Relaxed crystal structures

Co2Sn3S3 (R-3), relaxed in r2SCAN:
{"group": "R-3", "cell": {"a": 11.955, "c": 14.602}, "sites": [["Co", "6c", 0, 0, 0.2379], ["Co", "18f", -0.0003, 0.4944, 0.2372], ["Sn", "18f", 0.0106, 0.1714, 0.3399], ["Sn", "18f", 0.0617, 0.6058, 0.6059], ["S", "18f", 0.0114, 0.1744, 0.834], ["S", "18f", 0.0545, 0.6053, 0.1044]]}

Co2Ge3Se3 (R-3), relaxed in r2SCAN:
{"group": "R-3", "cell": {"a": 11.719, "c": 14.382}, "sites": [["Co", "6c", 0, 0, 0.2501], ["Co", "18f", 0.0009, 0.5008, 0.7517], ["Ge", "18f", 0.004, 0.8369, 0.3396], ["Ge", "18f", 0.0575, 0.2711, 0.9433], ["Se", "18f", 0.0186, 0.8383, 0.8344], ["Se", "18f", 0.0541, 0.4531, 0.1006]]}
